Relaxed structures: R-3m SrNiF6(11-20) on Fm-3m KBr(100)

4 cells of SrNiF6(11-20) on 5 of KBr(100), with [0001] along [001]; the film is strained by +3.4% and −3.5% in the plane and +0.1% along its normal. The learned potential PET-MAD placed the film on the substrate, for up to three pairs of terminations. DFT then relaxed up to 6 Å on each side of the interface, with the rest of the substrate held and the rest of the film rigid, and the same atoms of each slab alone.

The interface (30 Br, 144 F, 30 K, 24 Ni and 24 Sr atoms), relaxed in r2SCAN+rVV10:
252
Lattice="4.6282 4.6282 0 -13.8845 9.2563 0 0 0 53.76" pbc="T T F"
K -2.313 2.314 7.292
K 2.315 2.314 7.292
Br -4.628 4.626 7.275
Br 0 4.626 7.275
Br 4.628 4.626 7.275
K -6.941 6.942 7.292
K -2.313 6.942 7.292
Br -9.256 9.254 7.275
Br -4.628 9.254 7.275
K -6.941 11.57 7.292
K -4.617 4.636 10.546
K 0.012 4.636 10.546
K -13.873 9.264 10.546
K -9.245 9.264 10.546
K -4.617 9.264 10.546
Br -2.319 2.313 10.556
Br 2.309 2.313 10.556
Br -6.947 6.941 10.556
Br -2.319 6.941 10.556
Br -6.947 11.569 10.556
Br 0 0 13.827
K -2.314 2.314 13.827
K 2.314 2.314 13.827
Br -4.628 4.628 13.827
Br 0 4.628 13.827
K -6.942 6.942 13.827
K -2.314 6.942 13.827
Br -9.256 9.256 13.827
Br -4.628 9.256 13.827
K -6.942 11.57 13.827
K 0 0 17.099
Br -2.314 2.314 17.099
Br 2.314 2.314 17.099
K -4.628 4.628 17.099
K 0 4.628 17.099
Br -6.942 6.942 17.099
Br -2.314 6.942 17.099
K -9.256 9.256 17.099
K -4.628 9.256 17.099
Br -6.942 11.57 17.099
K -11.56 11.518 20.306
K -2.209 2.311 20.442
K -7.055 11.404 20.398
Br -9.233 13.822 20.441
Br -4.606 4.583 20.479
Br 0.08 4.657 20.473
K -7.02 6.81 20.477
K -2.281 6.886 20.479
Br -9.357 9.067 20.456
Br -4.69 9.11 20.464
Br -11.423 11.528 23.417
Br -7.386 11.022 23.623
Br -1.867 2.489 23.722
K -4.525 4.542 23.828
K -4.849 8.894 23.824
Br -7.201 6.583 23.871
Br -2.189 6.878 23.886
K 0.409 4.782 24.015
K -9.695 8.749 23.99
K -13.722 9.183 24.052
F 2.095 5.544 25.987
F -11.54 7.878 25.956
F -10.687 10.287 25.999
F -4.488 3.136 26.134
F 1.208 3.13 26.081
F -3.744 5.599 26.084
F -5.673 7.82 26.116
F -4.927 10.283 26.089
F -0.114 4.872 27.107
F -12.888 9.536 27.094
F -5.903 4.801 27.197
F -9.43 8.618 27.235
Ni -11.158 9.082 27.23
F -7.076 9.456 27.228
F 3.321 3.933 27.324
Ni -4.176 4.407 27.338
Ni 1.601 4.392 27.274
Ni -5.343 9.076 27.332
F -2.446 4.027 27.402
F -3.615 8.678 27.36
Sr -0.735 2.119 27.539
Sr -7.627 6.71 27.488
Sr -1.873 6.735 27.483
Sr -8.813 11.306 27.537
F -3.919 5.704 28.546
F 1.897 5.686 28.491
F -11.542 7.853 28.494
F -10.845 10.334 28.517
F -4.552 3.192 28.613
F 1.187 3.212 28.59
F -5.696 7.854 28.591
F -5.062 10.363 28.561
F 0.197 0.975 29.655
F -1.547 3.087 29.729
F -6.744 5.618 29.662
F -0.957 5.599 29.652
F -8.49 7.748 29.697
F -2.698 7.728 29.713
F -7.9 10.254 29.67
F -9.649 12.356 29.715
F 2.768 4.707 30.849
Ni -1.287 4.387 30.918
F -3.017 4.703 30.85
Sr -4.761 6.707 30.915
Sr 1.018 6.702 30.9
Ni -8.229 9.021 30.916
Ni -2.443 9.018 30.916
F -9.96 9.336 30.851
F -4.173 9.33 30.851
Sr -11.71 11.335 30.875
Sr -5.917 11.341 30.899
Ni -9.386 13.644 30.916
F -5.341 4.081 30.974
F 0.443 4.077 30.977
F -12.284 8.699 30.961
F -6.5 8.707 30.968
F 0.128 1.048 32.116
F -1.609 3.152 32.147
F -6.814 5.676 32.116
F -1.029 5.676 32.116
F -8.552 7.78 32.147
F -2.767 7.78 32.147
F -7.971 10.305 32.116
F -9.709 12.408 32.147
F -4.45 3.106 33.223
F 1.335 3.106 33.223
F -3.884 5.638 33.188
F 1.901 5.638 33.188
F -11.392 7.734 33.223
F -5.607 7.734 33.223
F -10.826 10.266 33.188
F -5.041 10.266 33.188
Sr -0.722 2.078 34.426
Ni -4.193 4.396 34.431
Ni 1.593 4.396 34.431
F -5.923 4.682 34.39
F -0.138 4.682 34.39
Sr -7.664 6.706 34.426
Sr -1.879 6.706 34.426
Ni -11.135 9.024 34.431
Ni -5.35 9.024 34.431
F -12.866 9.31 34.39
F -7.08 9.31 34.39
Sr -8.821 11.334 34.426
F -2.463 4.101 34.473
F 3.322 4.101 34.473
F -9.406 8.73 34.473
F -3.62 8.73 34.473
F -3.922 5.676 35.642
F 1.863 5.676 35.642
F -10.864 10.305 35.642
F -5.079 10.305 35.642
F -4.502 3.152 35.673
F 1.283 3.151 35.673
F -11.444 7.78 35.673
F -5.659 7.78 35.673
F 0.166 1.01 36.713
F -1.557 3.106 36.749
F -6.776 5.638 36.713
F -0.991 5.638 36.713
F -8.499 7.734 36.749
F -2.714 7.734 36.749
F -7.933 10.266 36.713
F -9.656 12.362 36.749
F -3.031 4.682 37.916
F 2.755 4.682 37.916
F -9.973 9.31 37.916
F -4.188 9.31 37.916
F -5.356 4.101 37.999
F 0.429 4.101 37.999
Ni -1.3 4.396 37.957
Sr -4.771 6.706 37.952
Sr 1.014 6.706 37.952
F -12.298 8.73 37.999
F -6.513 8.73 37.999
Ni -8.242 9.024 37.957
Ni -2.457 9.024 37.957
Sr -11.713 11.334 37.952
Sr -5.928 11.334 37.952
Ni -9.399 13.652 37.957
F 0.128 1.048 39.168
F -1.609 3.152 39.199
F -6.814 5.676 39.168
F -1.029 5.676 39.168
F -8.552 7.78 39.199
F -2.767 7.78 39.199
F -7.971 10.305 39.168
F -9.709 12.408 39.199
F -3.884 5.638 40.239
F 1.901 5.638 40.239
F -10.826 10.266 40.239
F -5.041 10.266 40.239
F -4.45 3.106 40.275
F 1.335 3.106 40.275
F -11.392 7.734 40.275
F -5.607 7.734 40.275
F -5.942 4.719 41.398
F -0.157 4.719 41.398
F -12.884 9.347 41.398
F -7.099 9.347 41.398
Sr -0.738 2.08 41.506
Ni -4.214 4.403 41.474
Ni 1.571 4.403 41.474
Sr -7.681 6.708 41.506
Sr -1.895 6.708 41.506
Ni -11.156 9.031 41.474
Ni -5.371 9.031 41.474
Sr -8.838 11.337 41.506
F -2.486 4.077 41.575
F 3.299 4.077 41.575
F -9.428 8.705 41.575
F -3.643 8.705 41.575
F -4.554 3.196 42.737
F 1.231 3.196 42.737
F -3.976 5.7 42.668
F 1.809 5.7 42.668
F -11.497 7.824 42.737
F -5.711 7.824 42.737
F -10.918 10.328 42.668
F -5.133 10.328 42.668
F 0.248 0.911 43.814
F -6.695 5.54 43.814
F -0.909 5.54 43.814
F -7.852 10.168 43.814
F -1.558 3.064 43.904
F -8.5 7.692 43.904
F -2.715 7.692 43.904
F -9.657 12.32 43.904
Sr -4.793 6.707 44.933
Sr 0.992 6.707 44.933
Sr -11.736 11.335 44.933
Sr -5.95 11.335 44.933
F -3.023 4.785 45.017
F 2.762 4.785 45.017
F -9.966 9.413 45.017
F -4.181 9.413 45.017
Ni -1.305 4.369 45.12
Ni -8.247 8.997 45.12
Ni -2.462 8.997 45.12
Ni -9.404 13.626 45.12
F -5.371 3.96 45.267
F 0.414 3.96 45.267
F -12.313 8.588 45.267
F -6.528 8.588 45.267
F 0.17 1.035 46.272
F -6.773 5.663 46.272
F -0.987 5.663 46.272
F -7.93 10.291 46.272
F -1.769 3.2 46.356
F -8.711 7.828 46.356
F -2.926 7.828 46.356
F -9.868 12.456 46.356

The strained slab of R-3m SrNiF6(11-20) alone (144 F, 24 Ni and 24 Sr atoms), relaxed in r2SCAN+rVV10:
192
Lattice="4.6282 4.6282 0 -13.8845 9.2563 0 0 0 33.6" pbc="T T F"
F -3.715 5.541 6.678
F 2.07 5.542 6.678
F -10.657 10.17 6.678
F -4.872 10.17 6.678
F -4.49 3.081 6.766
F 1.295 3.081 6.766
F -11.431 7.709 6.766
F -5.647 7.71 6.766
F -5.898 4.78 7.778
F -0.112 4.78 7.778
F -12.84 9.409 7.778
F -7.054 9.409 7.778
Ni -4.175 4.375 7.915
Ni 1.611 4.375 7.915
Ni -11.117 9.004 7.915
Ni -5.331 9.003 7.915
F -2.453 3.968 8.018
F 3.333 3.968 8.018
F -9.395 8.597 8.018
F -3.61 8.597 8.018
Sr -0.693 2.039 8.083
Sr -7.635 6.667 8.083
Sr -1.85 6.667 8.083
Sr -8.792 11.296 8.083
F -3.914 5.68 9.126
F 1.871 5.68 9.126
F -10.856 10.309 9.126
F -5.071 10.309 9.126
F -4.574 3.202 9.216
F 1.211 3.202 9.216
F -11.516 7.83 9.216
F -5.731 7.831 9.217
F 0.212 0.93 10.273
F -1.513 3.051 10.34
F -6.73 5.558 10.273
F -0.945 5.558 10.273
F -8.455 7.679 10.34
F -2.67 7.679 10.34
F -7.887 10.186 10.273
F -9.612 12.307 10.34
F -3.007 4.661 11.446
F 2.778 4.661 11.446
F -9.949 9.289 11.446
F -4.164 9.289 11.446
Ni -1.277 4.346 11.532
Sr -4.758 6.67 11.477
Sr 1.027 6.67 11.477
Ni -8.219 8.974 11.532
Ni -2.434 8.974 11.532
Sr -11.7 11.298 11.477
Sr -5.915 11.298 11.477
Ni -9.376 13.603 11.532
F -5.333 4.041 11.606
F 0.452 4.041 11.605
F -12.275 8.67 11.606
F -6.49 8.67 11.605
F 0.124 1.009 12.731
F -6.818 5.638 12.731
F -1.033 5.638 12.731
F -7.975 10.266 12.731
F -1.613 3.113 12.762
F -8.555 7.741 12.762
F -2.77 7.741 12.762
F -9.712 12.369 12.762
F -4.453 3.067 13.838
F 1.332 3.067 13.838
F -3.887 5.599 13.802
F 1.898 5.599 13.802
F -11.395 7.695 13.838
F -5.61 7.695 13.838
F -10.829 10.227 13.802
F -5.044 10.227 13.802
Sr -0.725 2.039 15.041
Ni -4.196 4.357 15.046
Ni 1.589 4.357 15.046
F -5.927 4.643 15.005
F -0.142 4.643 15.005
Sr -7.667 6.667 15.041
Sr -1.882 6.667 15.041
Ni -11.138 8.985 15.046
Ni -5.353 8.985 15.046
F -12.869 9.271 15.005
F -7.084 9.271 15.005
Sr -8.824 11.295 15.041
F -2.467 4.063 15.088
F 3.318 4.063 15.088
F -9.409 8.691 15.088
F -3.624 8.691 15.088
F -4.505 3.113 16.288
F 1.28 3.113 16.288
F -3.925 5.638 16.257
F 1.86 5.638 16.257
F -11.448 7.741 16.288
F -5.663 7.741 16.288
F -10.867 10.266 16.257
F -5.082 10.266 16.257
F 0.163 0.971 17.328
F -6.78 5.599 17.328
F -0.995 5.599 17.328
F -7.937 10.227 17.328
F -1.561 3.067 17.364
F -8.503 7.695 17.364
F -2.718 7.695 17.364
F -9.66 12.324 17.364
F -3.034 4.643 18.531
F 2.751 4.643 18.531
F -9.976 9.271 18.531
F -4.191 9.271 18.531
F -5.359 4.063 18.614
F 0.426 4.063 18.614
Ni -1.303 4.357 18.572
Sr -4.775 6.667 18.567
Sr 1.011 6.667 18.567
F -12.302 8.691 18.614
F -6.516 8.691 18.614
Ni -8.246 8.985 18.572
Ni -2.46 8.985 18.572
Sr -11.717 11.295 18.567
Sr -5.932 11.295 18.567
Ni -9.403 13.613 18.572
F 0.124 1.009 19.782
F -1.613 3.113 19.813
F -6.818 5.638 19.782
F -1.033 5.638 19.782
F -8.555 7.741 19.813
F -2.77 7.741 19.813
F -7.975 10.266 19.782
F -9.712 12.369 19.813
F -4.453 3.067 20.89
F 1.332 3.067 20.89
F -3.887 5.599 20.854
F 1.898 5.599 20.854
F -11.395 7.695 20.89
F -5.61 7.695 20.89
F -10.829 10.227 20.854
F -5.044 10.227 20.854
F -5.946 4.68 22.013
F -0.16 4.68 22.013
F -12.888 9.308 22.013
F -7.103 9.308 22.013
Sr -0.742 2.041 22.121
Ni -4.217 4.364 22.089
Ni 1.568 4.364 22.089
Sr -7.684 6.67 22.121
Sr -1.899 6.67 22.121
Ni -11.16 8.992 22.089
Ni -5.375 8.992 22.089
Sr -8.841 11.298 22.121
F -2.489 4.038 22.19
F 3.296 4.038 22.19
F -9.432 8.666 22.19
F -3.646 8.666 22.19
F -3.979 5.661 23.283
F 1.806 5.661 23.283
F -10.922 10.29 23.283
F -5.136 10.29 23.283
F -4.558 3.157 23.352
F 1.227 3.157 23.352
F -11.5 7.785 23.352
F -5.715 7.785 23.352
F 0.244 0.873 24.429
F -6.698 5.501 24.429
F -0.913 5.501 24.429
F -7.855 10.129 24.429
F -1.561 3.025 24.518
F -8.503 7.653 24.518
F -2.718 7.653 24.518
F -9.66 12.282 24.518
Sr -4.797 6.668 25.548
Sr 0.988 6.668 25.548
Sr -11.739 11.296 25.548
Sr -5.954 11.296 25.548
F -3.027 4.746 25.631
F 2.758 4.746 25.631
F -9.969 9.374 25.631
F -4.184 9.374 25.631
Ni -1.308 4.33 25.735
Ni -8.251 8.958 25.735
Ni -2.465 8.958 25.735
Ni -9.408 13.587 25.735
F -5.374 3.921 25.882
F 0.411 3.921 25.882
F -12.316 8.549 25.882
F -6.531 8.549 25.882
F 0.166 0.996 26.887
F -6.776 5.624 26.887
F -0.991 5.624 26.887
F -7.933 10.253 26.887
F -1.772 3.161 26.97
F -8.714 7.789 26.97
F -2.929 7.789 26.97
F -9.872 12.417 26.97
